Relaxed structures from a DFT study of MoF6 adsorbed on Mo/N-terminated β-Mo2N(001)

They can include metastable forms and reference structures, such as a clean host or a free molecule. Learned potentials proposed many of the starting structures, and made any amorphous part.

A slab (F6Mo73N36), relaxed in rev-vdW-DF2 with the first 72 atoms held:
115
Lattice="12.0037 0 0 -3.0009 9.0027 0 0 0 27.5" pbc="T T F"
Mo 1.511 1.5 6
Mo 7.512 1.5 6
Mo -1.49 4.501 6
Mo 4.511 4.501 6
Mo 1.51 7.502 6
Mo 7.512 7.502 6
N 0.01 0 6.094
N 6.012 0 6.094
N 3.011 3.001 6.094
N 9.013 3.001 6.094
N 0.01 6.002 6.094
N 6.012 6.002 6.094
Mo 4.511 1.5 6.189
Mo 10.513 1.5 6.189
Mo 1.511 4.501 6.189
Mo 7.512 4.501 6.189
Mo -1.49 7.502 6.189
Mo 4.511 7.502 6.189
Mo 3.011 0 7.997
Mo 9.013 0 7.997
Mo 0.01 3.001 7.997
Mo 6.012 3.001 7.997
Mo 3.011 6.002 7.997
Mo 9.013 6.002 7.997
N 1.511 1.5 8.091
N 7.512 1.5 8.091
N -1.49 4.501 8.091
N 4.511 4.501 8.091
N 1.51 7.502 8.091
N 7.512 7.502 8.091
Mo 0.01 0 8.185
Mo 6.012 0 8.185
Mo 3.011 3.001 8.185
Mo 9.013 3.001 8.185
Mo 0.01 6.002 8.185
Mo 6.012 6.002 8.185
Mo 4.511 1.5 9.993
Mo 10.513 1.5 9.993
Mo 1.511 4.501 9.993
Mo 7.512 4.501 9.993
Mo -1.49 7.502 9.993
Mo 4.511 7.502 9.993
N 3.011 0 10.088
N 9.013 0 10.088
N 0.01 3.001 10.088
N 6.012 3.001 10.088
N 3.011 6.002 10.088
N 9.013 6.002 10.088
Mo 1.511 1.5 10.182
Mo 7.512 1.5 10.182
Mo -1.49 4.501 10.182
Mo 4.511 4.501 10.182
Mo 1.51 7.502 10.182
Mo 7.512 7.502 10.182
Mo 0.01 0 11.99
Mo 6.012 0 11.99
Mo 3.011 3.001 11.99
Mo 9.013 3.001 11.99
Mo 0.01 6.002 11.99
Mo 6.012 6.002 11.99
N 4.511 1.5 12.084
N 10.513 1.5 12.084
N 1.511 4.501 12.084
N 7.512 4.501 12.084
N -1.49 7.502 12.084
N 4.511 7.502 12.084
Mo 3.011 0 12.178
Mo 9.013 0 12.178
Mo 0.01 3.001 12.178
Mo 6.012 3.001 12.178
Mo 3.011 6.002 12.178
Mo 9.013 6.002 12.178
N 3.006 3.005 14.043
N 0.013 6.006 14.046
Mo 1.527 7.509 14.039
N 0.009 0.002 14.065
Mo 1.492 1.517 14.149
Mo 7.53 1.503 14.071
N 9.029 3.016 14.054
Mo 4.529 4.481 14.137
N 6.012 6.003 14.06
N 3.017 8.999 14.074
Mo -1.472 4.514 14.176
Mo 7.505 7.51 14.171
Mo 4.514 1.492 14.269
Mo 10.506 1.497 14.264
Mo 1.481 4.496 14.275
Mo 7.496 4.5 14.265
Mo -1.494 7.484 14.269
Mo 4.529 7.551 14.267
Mo 2.999 0.016 15.935
Mo 6.031 3.017 15.941
Mo 9.019 0.007 15.961
Mo -0.001 2.976 15.971
Mo 3.001 2.993 16.027
Mo 8.997 3.014 16.046
Mo 3.022 5.946 15.969
Mo 5.997 6.018 16.048
Mo 8.984 6.001 15.964
Mo -0.097 5.936 16.102
N 1.45 7.412 16.132
Mo 8.993 8.984 16.053
Mo 6.006 0.064 16.174
N 7.535 1.501 16.222
N 1.483 1.509 16.312
N 4.542 4.455 16.295
N 10.449 4.456 16.358
N 7.501 7.496 16.352
F 2.573 5.687 17.996
F 0.301 8.864 17.998
F 0.253 6.35 18.109
F 5.715 0.598 18.169
Mo 2.008 7.66 18.183
F 3.809 7.538 18.792
F 1.589 7.875 20.015

A slab (F6Mo73N36, net moment 1.6 μB), relaxed in rev-vdW-DF2 with the first 72 atoms held:
115
Lattice="12.0037 0 0 -3.0009 9.0027 0 0 0 27.5" pbc="T T F"
Mo 1.511 1.5 6
Mo 7.512 1.5 6
Mo -1.49 4.501 6
Mo 4.511 4.501 6
Mo 1.51 7.502 6
Mo 7.512 7.502 6
N 0.01 0 6.094
N 6.012 0 6.094
N 3.011 3.001 6.094
N 9.013 3.001 6.094
N 0.01 6.002 6.094
N 6.012 6.002 6.094
Mo 4.511 1.5 6.189
Mo 10.513 1.5 6.189
Mo 1.511 4.501 6.189
Mo 7.512 4.501 6.189
Mo -1.49 7.502 6.189
Mo 4.511 7.502 6.189
Mo 3.011 0 7.997
Mo 9.013 0 7.997
Mo 0.01 3.001 7.997
Mo 6.012 3.001 7.997
Mo 3.011 6.002 7.997
Mo 9.013 6.002 7.997
N 1.511 1.5 8.091
N 7.512 1.5 8.091
N -1.49 4.501 8.091
N 4.511 4.501 8.091
N 1.51 7.502 8.091
N 7.512 7.502 8.091
Mo 0.01 0 8.185
Mo 6.012 0 8.185
Mo 3.011 3.001 8.185
Mo 9.013 3.001 8.185
Mo 0.01 6.002 8.185
Mo 6.012 6.002 8.185
Mo 4.511 1.5 9.993
Mo 10.513 1.5 9.993
Mo 1.511 4.501 9.993
Mo 7.512 4.501 9.993
Mo -1.49 7.502 9.993
Mo 4.511 7.502 9.993
N 3.011 0 10.088
N 9.013 0 10.088
N 0.01 3.001 10.088
N 6.012 3.001 10.088
N 3.011 6.002 10.088
N 9.013 6.002 10.088
Mo 1.511 1.5 10.182
Mo 7.512 1.5 10.182
Mo -1.49 4.501 10.182
Mo 4.511 4.501 10.182
Mo 1.51 7.502 10.182
Mo 7.512 7.502 10.182
Mo 0.01 0 11.99
Mo 6.012 0 11.99
Mo 3.011 3.001 11.99
Mo 9.013 3.001 11.99
Mo 0.01 6.002 11.99
Mo 6.012 6.002 11.99
N 4.511 1.5 12.084
N 10.513 1.5 12.084
N 1.511 4.501 12.084
N 7.512 4.501 12.084
N -1.49 7.502 12.084
N 4.511 7.502 12.084
Mo 3.011 0 12.178
Mo 9.013 0 12.178
Mo 0.01 3.001 12.178
Mo 6.012 3.001 12.178
Mo 3.011 6.002 12.178
Mo 9.013 6.002 12.178
N 0.012 -0.001 14.029
N 9.011 3.001 14.029
N 6.01 0 14.059
Mo 1.497 1.486 14.145
Mo 7.526 1.514 14.146
N 3.013 3.001 14.059
Mo 10.506 4.488 14.124
N 0.015 5.999 14.054
N 6.007 6.004 14.054
Mo 7.52 7.515 14.124
Mo 4.512 4.504 14.162
Mo 1.51 7.5 14.162
Mo 4.512 1.5 14.264
Mo 10.514 1.5 14.256
Mo 1.521 4.507 14.264
Mo 7.524 4.501 14.272
Mo -1.502 7.502 14.272
Mo 4.501 7.496 14.264
Mo 3.017 0.007 15.97
Mo 9.027 0.007 16.003
Mo -0.004 2.993 16.003
Mo 6.006 2.993 15.97
Mo 0.023 6.04 16.043
Mo 3.011 6.001 15.963
Mo 6 5.963 16.043
Mo 9.013 6.002 15.956
Mo 11.984 0.024 16.117
Mo 3.04 3.011 16.05
Mo 9.043 2.975 16.116
Mo 2.983 8.992 16.051
N -1.487 4.54 16.233
N 7.51 7.462 16.233
N 1.548 1.494 16.263
N 7.475 1.506 16.264
N 4.505 4.504 16.352
N 1.518 7.499 16.352
F 9.148 0.048 18.066
F -0.124 2.952 18.065
F 11.895 0.023 18.2
F 9.135 2.971 18.199
Mo 10.516 1.498 18.672
F 9.314 1.315 20.109
F -0.284 1.683 20.107

A slab (F6Mo73N36), relaxed in rev-vdW-DF2 with the first 72 atoms held:
115
Lattice="12.0037 0 0 -3.0009 9.0027 0 0 0 27.5" pbc="T T F"
Mo 1.511 1.5 6
Mo 7.512 1.5 6
Mo -1.49 4.501 6
Mo 4.511 4.501 6
Mo 1.51 7.502 6
Mo 7.512 7.502 6
N 0.01 0 6.094
N 6.012 0 6.094
N 3.011 3.001 6.094
N 9.013 3.001 6.094
N 0.01 6.002 6.094
N 6.012 6.002 6.094
Mo 4.511 1.5 6.189
Mo 10.513 1.5 6.189
Mo 1.511 4.501 6.189
Mo 7.512 4.501 6.189
Mo -1.49 7.502 6.189
Mo 4.511 7.502 6.189
Mo 3.011 0 7.997
Mo 9.013 0 7.997
Mo 0.01 3.001 7.997
Mo 6.012 3.001 7.997
Mo 3.011 6.002 7.997
Mo 9.013 6.002 7.997
N 1.511 1.5 8.091
N 7.512 1.5 8.091
N -1.49 4.501 8.091
N 4.511 4.501 8.091
N 1.51 7.502 8.091
N 7.512 7.502 8.091
Mo 0.01 0 8.185
Mo 6.012 0 8.185
Mo 3.011 3.001 8.185
Mo 9.013 3.001 8.185
Mo 0.01 6.002 8.185
Mo 6.012 6.002 8.185
Mo 4.511 1.5 9.993
Mo 10.513 1.5 9.993
Mo 1.511 4.501 9.993
Mo 7.512 4.501 9.993
Mo -1.49 7.502 9.993
Mo 4.511 7.502 9.993
N 3.011 0 10.088
N 9.013 0 10.088
N 0.01 3.001 10.088
N 6.012 3.001 10.088
N 3.011 6.002 10.088
N 9.013 6.002 10.088
Mo 1.511 1.5 10.182
Mo 7.512 1.5 10.182
Mo -1.49 4.501 10.182
Mo 4.511 4.501 10.182
Mo 1.51 7.502 10.182
Mo 7.512 7.502 10.182
Mo 0.01 0 11.99
Mo 6.012 0 11.99
Mo 3.011 3.001 11.99
Mo 9.013 3.001 11.99
Mo 0.01 6.002 11.99
Mo 6.012 6.002 11.99
N 4.511 1.5 12.084
N 10.513 1.5 12.084
N 1.511 4.501 12.084
N 7.512 4.501 12.084
N -1.49 7.502 12.084
N 4.511 7.502 12.084
Mo 3.011 0 12.178
Mo 9.013 0 12.178
Mo 0.01 3.001 12.178
Mo 6.012 3.001 12.178
Mo 3.011 6.002 12.178
Mo 9.013 6.002 12.178
N 6.006 0.002 14.049
N 3.006 3.004 14.047
Mo 4.515 4.5 13.99
N 0.027 0.015 14.057
N 9.016 2.997 14.059
N 0.009 6 14.059
N 6.003 5.996 14.122
Mo 1.503 7.506 14.144
Mo 7.529 7.518 14.073
Mo 1.524 1.519 14.176
Mo 7.528 1.476 14.153
Mo -1.487 4.499 14.167
Mo 4.489 1.496 14.271
Mo 10.491 1.486 14.266
Mo 1.506 4.487 14.268
Mo 7.512 4.523 14.257
Mo -1.496 7.497 14.262
Mo 4.532 7.512 14.258
Mo 9.017 0.006 15.945
Mo 6.014 2.967 15.936
Mo 9.033 6.004 15.934
Mo 0.01 0.004 16.049
Mo 5.996 0.009 16.031
Mo -0.022 2.999 15.967
Mo 9.004 3.005 16.044
Mo -0.002 5.984 16.047
Mo 2.978 6 15.979
Mo -0.009 8.976 15.967
Mo 2.909 2.913 16.094
N 4.42 4.393 16.055
Mo 6.071 6.083 16.192
N 7.548 7.521 16.23
N 7.534 1.471 16.315
N 10.501 4.497 16.349
N 1.479 7.52 16.298
N 1.441 1.453 16.366
F 5.753 3.104 18.045
F 3.315 3.371 18.11
Mo 4.809 4.909 18.098
F 6.846 5.295 18.083
F 2.995 5.799 18.1
F 5.21 6.929 18.089
F 4.929 5.01 19.984

A slab (F6Mo73N36, net moment 1.9 μB), relaxed in rev-vdW-DF2 with the first 72 atoms held:
115
Lattice="12.0037 0 0 -3.0009 9.0027 0 0 0 27.5" pbc="T T F"
Mo 1.511 1.5 6
Mo 7.512 1.5 6
Mo -1.49 4.501 6
Mo 4.511 4.501 6
Mo 1.51 7.502 6
Mo 7.512 7.502 6
N 0.01 0 6.094
N 6.012 0 6.094
N 3.011 3.001 6.094
N 9.013 3.001 6.094
N 0.01 6.002 6.094
N 6.012 6.002 6.094
Mo 4.511 1.5 6.189
Mo 10.513 1.5 6.189
Mo 1.511 4.501 6.189
Mo 7.512 4.501 6.189
Mo -1.49 7.502 6.189
Mo 4.511 7.502 6.189
Mo 3.011 0 7.997
Mo 9.013 0 7.997
Mo 0.01 3.001 7.997
Mo 6.012 3.001 7.997
Mo 3.011 6.002 7.997
Mo 9.013 6.002 7.997
N 1.511 1.5 8.091
N 7.512 1.5 8.091
N -1.49 4.501 8.091
N 4.511 4.501 8.091
N 1.51 7.502 8.091
N 7.512 7.502 8.091
Mo 0.01 0 8.185
Mo 6.012 0 8.185
Mo 3.011 3.001 8.185
Mo 9.013 3.001 8.185
Mo 0.01 6.002 8.185
Mo 6.012 6.002 8.185
Mo 4.511 1.5 9.993
Mo 10.513 1.5 9.993
Mo 1.511 4.501 9.993
Mo 7.512 4.501 9.993
Mo -1.49 7.502 9.993
Mo 4.511 7.502 9.993
N 3.011 0 10.088
N 9.013 0 10.088
N 0.01 3.001 10.088
N 6.012 3.001 10.088
N 3.011 6.002 10.088
N 9.013 6.002 10.088
Mo 1.511 1.5 10.182
Mo 7.512 1.5 10.182
Mo -1.49 4.501 10.182
Mo 4.511 4.501 10.182
Mo 1.51 7.502 10.182
Mo 7.512 7.502 10.182
Mo 0.01 0 11.99
Mo 6.012 0 11.99
Mo 3.011 3.001 11.99
Mo 9.013 3.001 11.99
Mo 0.01 6.002 11.99
Mo 6.012 6.002 11.99
N 4.511 1.5 12.084
N 10.513 1.5 12.084
N 1.511 4.501 12.084
N 7.512 4.501 12.084
N -1.49 7.502 12.084
N 4.511 7.502 12.084
Mo 3.011 0 12.178
Mo 9.013 0 12.178
Mo 0.01 3.001 12.178
Mo 6.012 3.001 12.178
Mo 3.011 6.002 12.178
Mo 9.013 6.002 12.178
N 3.007 3 14.04
Mo 4.511 4.501 14.008
N 6.015 6.003 14.04
N 0.01 0 14.08
N 6.012 0 14.055
Mo 7.527 1.484 14.147
N 9.015 3.002 14.062
N 0.008 6.001 14.062
Mo 1.496 7.518 14.147
Mo 1.526 1.519 14.181
Mo -1.49 4.501 14.168
Mo 7.497 7.483 14.181
Mo 4.499 1.502 14.279
Mo 10.513 1.497 14.269
Mo 1.513 4.491 14.273
Mo 7.51 4.512 14.273
Mo -1.491 7.506 14.269
Mo 4.524 7.501 14.279
Mo 6.012 0 16.043
Mo 9.019 0.023 15.975
Mo -0.013 2.996 15.972
Mo 6.003 3.013 15.953
Mo 3.02 5.99 15.953
Mo 9.036 6.006 15.972
Mo 0.003 8.98 15.975
Mo 0.01 0 16.071
Mo 2.968 2.954 16.091
Mo 9.022 3.003 16.052
N 4.511 4.501 16.065
Mo 0.001 6 16.052
Mo 6.055 6.049 16.091
N 1.482 1.481 16.35
N 7.522 1.49 16.307
N -1.49 4.501 16.35
N 1.5 7.513 16.307
N 7.541 7.521 16.35
F 5.822 3.198 17.993
F 3.201 5.805 17.993
F 3.228 3.206 18.255
F 5.794 5.797 18.256
Mo 4.511 4.501 19.075
F 5.513 3.677 20.429
F 3.508 5.323 20.429

A slab (F6Mo73N36), relaxed in rev-vdW-DF2 with the first 72 atoms held:
115
Lattice="12.0037 0 0 -3.0009 9.0027 0 0 0 27.5" pbc="T T F"
Mo 1.511 1.5 6
Mo 7.512 1.5 6
Mo -1.49 4.501 6
Mo 4.511 4.501 6
Mo 1.51 7.502 6
Mo 7.512 7.502 6
N 0.01 0 6.094
N 6.012 0 6.094
N 3.011 3.001 6.094
N 9.013 3.001 6.094
N 0.01 6.002 6.094
N 6.012 6.002 6.094
Mo 4.511 1.5 6.189
Mo 10.513 1.5 6.189
Mo 1.511 4.501 6.189
Mo 7.512 4.501 6.189
Mo -1.49 7.502 6.189
Mo 4.511 7.502 6.189
Mo 3.011 0 7.997
Mo 9.013 0 7.997
Mo 0.01 3.001 7.997
Mo 6.012 3.001 7.997
Mo 3.011 6.002 7.997
Mo 9.013 6.002 7.997
N 1.511 1.5 8.091
N 7.512 1.5 8.091
N -1.49 4.501 8.091
N 4.511 4.501 8.091
N 1.51 7.502 8.091
N 7.512 7.502 8.091
Mo 0.01 0 8.185
Mo 6.012 0 8.185
Mo 3.011 3.001 8.185
Mo 9.013 3.001 8.185
Mo 0.01 6.002 8.185
Mo 6.012 6.002 8.185
Mo 4.511 1.5 9.993
Mo 10.513 1.5 9.993
Mo 1.511 4.501 9.993
Mo 7.512 4.501 9.993
Mo -1.49 7.502 9.993
Mo 4.511 7.502 9.993
N 3.011 0 10.088
N 9.013 0 10.088
N 0.01 3.001 10.088
N 6.012 3.001 10.088
N 3.011 6.002 10.088
N 9.013 6.002 10.088
Mo 1.511 1.5 10.182
Mo 7.512 1.5 10.182
Mo -1.49 4.501 10.182
Mo 4.511 4.501 10.182
Mo 1.51 7.502 10.182
Mo 7.512 7.502 10.182
Mo 0.01 0 11.99
Mo 6.012 0 11.99
Mo 3.011 3.001 11.99
Mo 9.013 3.001 11.99
Mo 0.01 6.002 11.99
Mo 6.012 6.002 11.99
N 4.511 1.5 12.084
N 10.513 1.5 12.084
N 1.511 4.501 12.084
N 7.512 4.501 12.084
N -1.49 7.502 12.084
N 4.511 7.502 12.084
Mo 3.011 0 12.178
Mo 9.013 0 12.178
Mo 0.01 3.001 12.178
Mo 6.012 3.001 12.178
Mo 3.011 6.002 12.178
Mo 9.013 6.002 12.178
N 9.013 3.007 14.045
N -2.997 9 14.044
N 3.015 8.998 14.038
Mo 1.518 1.496 14.066
Mo 7.499 1.493 14.094
N 3.002 3.01 14.055
N -0.004 6.018 14.058
N 6.017 5.995 14.061
Mo 4.5 1.49 14.243
Mo 4.475 4.502 14.15
Mo 10.497 4.513 14.161
Mo 1.526 7.524 14.169
Mo 7.529 7.494 14.162
Mo 10.512 1.504 14.252
Mo 1.52 4.544 14.26
Mo 7.545 4.526 14.254
Mo -1.503 7.499 14.264
Mo 4.487 7.479 14.272
Mo 0.007 2.996 15.938
Mo 6.021 8.995 15.949
Mo 3.034 0.059 16.039
Mo 6.038 2.958 16.035
Mo 9.071 3.006 16.038
Mo 0.007 5.982 16.046
Mo 3.013 6.011 15.991
Mo 6.017 6.02 16.05
Mo 9.014 5.997 15.969
Mo 8.953 8.982 16.038
Mo 5.921 0.059 16.131
N 1.451 1.494 16.147
Mo 3.074 2.966 16.135
N 7.576 1.464 16.174
N 4.519 4.561 16.276
N 1.496 7.465 16.295
N -1.484 4.51 16.351
N 7.514 7.476 16.356
F 3.191 0.277 18.088
F 2.587 2.743 18.143
F 6.383 2.689 18.089
F 5.757 0.272 18.189
Mo 4.487 1.91 18.243
F 4.532 3.665 18.953
F 4.257 1.369 20.064
